Relaxed structures: I4/mmm Hf3Te2(001) on Fm-3m Al(100)

10 cells of Hf3Te2(001) on 17 of Al(100), with [130] along [03-5]; the film is strained by −0.4% and −0.4% in the plane and +0.4% along its normal. The learned potential PET-MAD placed the film on the substrate, for up to three pairs of terminations. DFT then relaxed up to 6 Å on each side of the interface, with the rest of the substrate held and the rest of the film rigid, and the same atoms of each slab alone.

The interface (102 Al, 60 Hf and 40 Te atoms), relaxed in r2SCAN+rVV10:
202
Lattice="2.8127 11.2508 0 -11.2508 2.8127 0 0 0 43.2" pbc="T T F"
Al -4.221 1.403 7.514
Al -1.409 1.403 7.514
Al -9.847 4.216 7.514
Al -7.034 4.216 7.514
Al -4.221 4.216 7.514
Al -1.409 4.216 7.514
Al -9.847 7.028 7.514
Al -7.034 7.028 7.514
Al -4.221 7.028 7.514
Al -1.409 7.028 7.514
Al 1.404 7.028 7.514
Al -7.034 9.841 7.514
Al -4.221 9.841 7.514
Al -1.409 9.841 7.514
Al 1.404 9.841 7.514
Al -7.034 12.654 7.514
Al -4.221 12.654 7.514
Al -8.441 2.811 9.543
Al -5.628 2.811 9.543
Al -2.815 2.811 9.543
Al -0.002 2.811 9.543
Al -8.441 5.624 9.543
Al -5.628 5.624 9.543
Al -2.815 5.624 9.543
Al -0.002 5.624 9.543
Al -8.441 8.436 9.543
Al -5.628 8.436 9.543
Al -2.815 8.436 9.543
Al -0.002 8.436 9.543
Al -8.441 11.249 9.543
Al -5.628 11.249 9.543
Al -2.815 11.249 9.543
Al -0.003 11.249 9.543
Al 2.81 11.249 9.543
Al -4.219 1.406 11.557
Al -1.407 1.406 11.557
Al -9.845 4.219 11.557
Al -7.032 4.219 11.557
Al -4.219 4.219 11.557
Al -1.407 4.219 11.557
Al -9.845 7.032 11.557
Al -7.032 7.032 11.557
Al -4.219 7.032 11.557
Al -1.407 7.032 11.557
Al 1.406 7.032 11.557
Al -7.032 9.844 11.557
Al -4.219 9.844 11.557
Al -1.407 9.844 11.557
Al 1.406 9.844 11.557
Al -7.032 12.657 11.557
Al -4.219 12.657 11.557
Al -11.248 2.812 13.555
Al -8.432 2.813 13.555
Al -5.627 2.814 13.556
Al -2.819 2.814 13.555
Al -0.001 2.812 13.555
Al -8.435 5.62 13.555
Al -5.628 5.62 13.555
Al -2.818 5.623 13.555
Al -0.002 5.625 13.555
Al -8.438 8.434 13.555
Al -5.626 8.435 13.555
Al -2.814 8.439 13.555
Al 0 8.439 13.555
Al -8.436 11.25 13.555
Al -5.622 11.254 13.555
Al -2.812 11.257 13.555
Al -0.002 11.254 13.555
Al -4.219 1.41 15.613
Al -1.407 1.406 15.595
Al -9.842 4.215 15.601
Al -7.032 4.215 15.626
Al -4.224 4.221 15.618
Al -1.409 4.225 15.596
Al -9.847 7.035 15.594
Al -7.038 7.029 15.601
Al -4.22 7.031 15.599
Al -1.404 7.034 15.593
Al 1.405 7.032 15.592
Al -7.037 9.843 15.592
Al -4.216 9.846 15.595
Al -1.401 9.845 15.595
Al 1.408 9.84 15.593
Al -7.031 12.653 15.6
Al -4.215 12.659 15.617
Al -0.006 2.816 17.641
Al -5.634 8.447 17.64
Al -8.46 2.788 17.665
Al -5.614 2.811 17.684
Al -2.785 2.828 17.653
Al -8.472 5.631 17.659
Al 0 5.636 17.668
Al -5.639 5.655 17.664
Al -2.803 5.655 17.659
Al -8.454 8.445 17.666
Al -2.806 8.442 17.651
Al 0.007 8.436 17.672
Al -8.443 11.239 17.671
Al -5.626 11.221 17.651
Al -2.79 11.227 17.657
Al 0.025 11.245 17.658
Al 2.805 11.239 17.651
Te -3.482 1.022 20.817
Te 0.169 1.306 20.813
Te -7.427 4.403 20.823
Te -3.764 4.687 20.82
Te -0.11 4.97 20.812
Te -7.712 8.061 20.812
Te -4.046 8.34 20.813
Te -0.388 8.619 20.812
Te -7.991 11.71 20.812
Te -4.332 11.992 20.82
Hf -9.117 2.429 22.127
Hf -5.453 2.713 22.124
Hf -1.795 2.997 22.126
Hf -9.399 6.093 22.128
Hf -5.738 6.376 22.125
Hf -2.076 6.657 22.132
Hf 1.575 6.934 22.137
Hf -6.021 10.024 22.128
Hf -2.357 10.305 22.128
Hf 1.298 10.585 22.132
Hf -3.481 1.024 23.859
Hf 0.169 1.307 23.859
Hf -7.428 4.403 23.857
Hf -3.765 4.687 23.858
Hf -0.112 4.967 23.861
Hf -7.709 8.059 23.86
Hf -4.048 8.341 23.859
Hf -0.389 8.621 23.862
Hf -7.988 11.71 23.861
Hf -4.331 11.991 23.858
Hf -9.112 2.433 25.577
Hf -5.455 2.714 25.577
Hf -1.799 2.995 25.577
Hf -9.393 6.089 25.577
Hf -5.737 6.371 25.577
Hf -2.08 6.652 25.577
Hf 1.576 6.933 25.577
Hf -6.018 10.027 25.577
Hf -2.361 10.308 25.577
Hf 1.295 10.589 25.577
Te -3.486 1.026 26.897
Te 0.17 1.308 26.897
Te -7.424 4.402 26.897
Te -3.768 4.683 26.897
Te -0.111 4.964 26.897
Te -7.705 8.058 26.897
Te -4.049 8.339 26.897
Te -0.393 8.621 26.897
Te -7.987 11.715 26.897
Te -4.33 11.996 26.897
Te -9.112 2.433 29.993
Te -5.455 2.714 29.993
Te -1.799 2.995 29.993
Te -9.393 6.089 29.993
Te -5.737 6.371 29.993
Te -2.08 6.652 29.993
Te 1.576 6.933 29.993
Te -6.018 10.027 29.993
Te -2.361 10.308 29.993
Te 1.295 10.589 29.993
Hf -3.486 1.026 31.313
Hf 0.17 1.308 31.313
Hf -7.424 4.402 31.313
Hf -3.768 4.683 31.313
Hf -0.111 4.964 31.313
Hf -7.705 8.058 31.313
Hf -4.049 8.339 31.313
Hf -0.393 8.621 31.313
Hf -7.987 11.715 31.313
Hf -4.33 11.996 31.313
Hf -9.11 2.431 33.017
Hf -5.453 2.712 33.017
Hf -1.797 2.994 33.017
Hf -9.391 6.088 33.017
Hf -5.734 6.369 33.017
Hf -2.078 6.65 33.017
Hf 1.579 6.931 33.017
Hf -6.016 10.025 33.017
Hf -2.359 10.307 33.017
Hf 1.297 10.588 33.017
Hf -3.484 1.025 34.706
Hf 0.172 1.307 34.706
Hf -7.422 4.401 34.706
Hf -3.766 4.682 34.706
Hf -0.109 4.963 34.706
Hf -7.703 8.057 34.706
Hf -4.047 8.338 34.706
Hf -0.391 8.62 34.706
Hf -7.985 11.714 34.706
Hf -4.328 11.995 34.706
Te -9.107 2.432 36.032
Te -5.451 2.713 36.032
Te -1.794 2.994 36.032
Te -9.389 6.088 36.032
Te -5.732 6.37 36.032
Te -2.076 6.651 36.032
Te 1.581 6.932 36.032
Te -6.013 10.026 36.032
Te -2.357 10.307 36.032
Te 1.3 10.589 36.032

The strained slab of I4/mmm Hf3Te2(001) alone (60 Hf and 40 Te atoms), relaxed in r2SCAN+rVV10:
100
Lattice="2.8127 11.2508 0 -11.2508 2.8127 0 0 0 28.8" pbc="T T F"
Te -3.487 1.028 6.773
Te 0.17 1.309 6.773
Te -7.425 4.403 6.773
Te -3.768 4.684 6.773
Te -0.112 4.966 6.773
Te -7.706 8.06 6.773
Te -4.049 8.341 6.773
Te -0.393 8.622 6.773
Te -7.987 11.716 6.773
Te -4.331 11.997 6.773
Hf -9.112 2.434 8.099
Hf -5.456 2.716 8.099
Hf -1.799 2.997 8.099
Hf -9.393 6.091 8.099
Hf -5.737 6.372 8.099
Hf -2.08 6.653 8.099
Hf 1.576 6.935 8.099
Hf -6.018 10.028 8.099
Hf -2.362 10.31 8.099
Hf 1.295 10.591 8.099
Hf -3.487 1.028 9.81
Hf 0.17 1.309 9.81
Hf -7.425 4.403 9.81
Hf -3.768 4.684 9.81
Hf -0.112 4.966 9.81
Hf -7.706 8.06 9.81
Hf -4.049 8.341 9.81
Hf -0.393 8.622 9.81
Hf -7.987 11.716 9.81
Hf -4.331 11.997 9.81
Hf -9.113 2.434 11.532
Hf -5.456 2.716 11.532
Hf -1.8 2.997 11.532
Hf -9.394 6.091 11.532
Hf -5.737 6.372 11.532
Hf -2.081 6.653 11.532
Hf 1.576 6.935 11.532
Hf -6.019 10.029 11.532
Hf -2.362 10.31 11.532
Hf 1.294 10.591 11.532
Te -3.487 1.028 12.852
Te 0.169 1.309 12.852
Te -7.425 4.403 12.852
Te -3.768 4.685 12.852
Te -0.112 4.966 12.852
Te -7.706 8.06 12.852
Te -4.05 8.341 12.852
Te -0.393 8.622 12.852
Te -7.987 11.716 12.852
Te -4.331 11.998 12.852
Te -9.113 2.434 15.948
Te -5.456 2.716 15.948
Te -1.8 2.997 15.948
Te -9.394 6.091 15.948
Te -5.737 6.372 15.948
Te -2.081 6.653 15.948
Te 1.576 6.935 15.948
Te -6.019 10.029 15.948
Te -2.362 10.31 15.948
Te 1.294 10.591 15.948
Hf -3.487 1.028 17.268
Hf 0.169 1.309 17.268
Hf -7.425 4.403 17.268
Hf -3.768 4.685 17.268
Hf -0.112 4.966 17.268
Hf -7.706 8.06 17.268
Hf -4.05 8.341 17.268
Hf -0.393 8.622 17.268
Hf -7.987 11.716 17.268
Hf -4.331 11.998 17.268
Hf -9.11 2.433 18.972
Hf -5.454 2.714 18.972
Hf -1.797 2.995 18.972
Hf -9.392 6.089 18.972
Hf -5.735 6.371 18.972
Hf -2.079 6.652 18.972
Hf 1.578 6.933 18.972
Hf -6.017 10.027 18.972
Hf -2.36 10.308 18.972
Hf 1.296 10.59 18.972
Hf -3.485 1.027 20.661
Hf 0.171 1.308 20.661
Hf -7.423 4.402 20.661
Hf -3.766 4.684 20.661
Hf -0.11 4.965 20.661
Hf -7.704 8.059 20.661
Hf -4.048 8.34 20.661
Hf -0.391 8.621 20.661
Hf -7.986 11.715 20.661
Hf -4.329 11.996 20.661
Te -9.108 2.433 21.987
Te -5.452 2.715 21.987
Te -1.795 2.996 21.987
Te -9.389 6.09 21.987
Te -5.733 6.371 21.987
Te -2.076 6.652 21.987
Te 1.58 6.934 21.987
Te -6.014 10.028 21.987
Te -2.358 10.309 21.987
Te 1.299 10.59 21.987
